Relaxed crystal structures

Ac2CuO4 (I4/mmm), relaxed in r2SCAN:
{"group": "I4/mmm", "cell": {"a": 4.085, "c": 13.228}, "sites": [["Ac", "4e", 0, 0, 0.3527], ["Cu", "2a", 0, 0, 0], ["O", "4c", 0, 0.5, 0], ["O", "4d", 0, 0.5, 0.25]]}

CuB2O4 (P21/c), relaxed in r2SCAN:
{"group": "P2_1/c", "cell": {"a": 5.601, "b": 4.285, "c": 5.566, "beta": 104.79}, "sites": [["Cu", "2a", 0, 0, 0], ["B", "4e", 0.3816, 0.4062, 0.2506], ["O", "4e", 0.1561, 0.3004, 0.2563], ["O", "4e", 0.4306, 0.7215, 0.2919]]}

CuV2O4 (Fd-3m), relaxed in r2SCAN:
{"group": "Fd-3m", "origin": 2, "cell": {"a": 8.323}, "sites": [["Cu", "8a", 0.125, 0.125, 0.125], ["V", "16d", 0.5, 0.5, 0.5], ["O", "32e", 0.2619, 0.2619, 0.2619]]}

CuB2O4 (I-42d), relaxed in r2SCAN:
{"group": "I-42d", "cell": {"a": 11.483, "c": 5.626}, "sites": [["Cu", "4a", 0, 0, 0], ["Cu", "8d", 0.4182, 0.25, 0.125], ["B", "8d", 0.9995, 0.25, 0.125], ["B", "16e", 0.1477, 0.6851, 0.4473], ["O", "8d", 0.2528, 0.25, 0.125], ["O", "8d", 0.5837, 0.25, 0.125], ["O", "16e", 0.0697, 0.6588, 0.2448], ["O", "16e", 0.074, 0.1879, 0.2979]]}

CuB2O4 (Pccn), relaxed in r2SCAN:
{"group": "Pccn", "cell": {"a": 7.847, "b": 12.866, "c": 4.992}, "sites": [["Cu", "8e", 0.3478, 0.1476, 0.2899], ["B", "8e", 0.5314, 0.148, 0.7348], ["B", "8e", 0.7335, 0.0543, 0.451], ["O", "8e", 0.3843, 0.2039, 0.7623], ["O", "8e", 0.7412, 0.9908, 0.2022], ["O", "8e", 0.5635, 0.1064, 0.4837], ["O", "8e", 0.8648, 0.1325, 0.4455]]}

CuB2O4 (P21/c), relaxed in r2SCAN:
{"group": "P2_1/c", "cell": {"a": 2.95, "b": 4.251, "c": 11.517, "beta": 97.59}, "sites": [["Cu", "2a", 0, 0, 0], ["B", "4e", 0.5235, 0.2971, 0.1943], ["O", "4e", 0.5428, 0.1901, 0.0843], ["O", "4e", 0.6053, 0.6126, 0.2167]]}

Ac2CuO4 (I4/mmm), relaxed in r2SCAN:
{"group": "I4/mmm", "cell": {"a": 3.84, "c": 13.84}, "sites": [["Cu", "2a", 0, 0, 0], ["Ac", "4e", 0, 0, 0.362], ["O", "4c", 0, 0.5, 0], ["O", "4e", 0, 0, 0.1819]]}

Ac2CuO4 (P4/nmm), relaxed in r2SCAN:
{"group": "P4/nmm", "origin": 2, "cell": {"a": 3.985, "c": 13.399}, "sites": [["Ac", "2c", 0.25, 0.25, 0.3869], ["Ac", "2c", 0.25, 0.25, 0.1036], ["Cu", "2c", 0.25, 0.25, 0.7417], ["O", "4f", 0.75, 0.25, 0.2535], ["O", "2c", 0.25, 0.25, 0.5707], ["O", "2a", 0.75, 0.25, 0]]}

Ac2CuO4 (Pbcm), relaxed in r2SCAN:
{"group": "Pbcm", "cell": {"a": 13.394, "b": 5.649, "c": 5.636}, "sites": [["Ac", "4d", 0.3869, 0.993, 0.25], ["Ac", "4d", 0.1036, -0.0005, 0.25], ["Cu", "4d", 0.7416, -0.0006, 0.25], ["O", "4d", 0.5704, 0.025, 0.25], ["O", "4c", 0.7489, 0.25, 0], ["O", "4c", 0.256, 0.25, 0], ["O", "4c", 0, 0.25, 0]]}

Ac2CuO4 (I4/mmm), relaxed in r2SCAN:
{"group": "I4/mmm", "cell": {"a": 3.937, "c": 40.606}, "sites": [["Ac", "4e", 0, 0, 0.454], ["Ac", "4e", 0, 0, 0.121], ["Ac", "4e", 0, 0, 0.2154], ["Cu", "2a", 0, 0, 0], ["Cu", "4e", 0, 0, 0.3356], ["O", "4c", 0, 0.5, 0], ["O", "4e", 0, 0, 0.0603], ["O", "4e", 0, 0, 0.3933], ["O", "8g", 0, 0.5, 0.1657], ["O", "4d", 0, 0.5, 0.25]]}
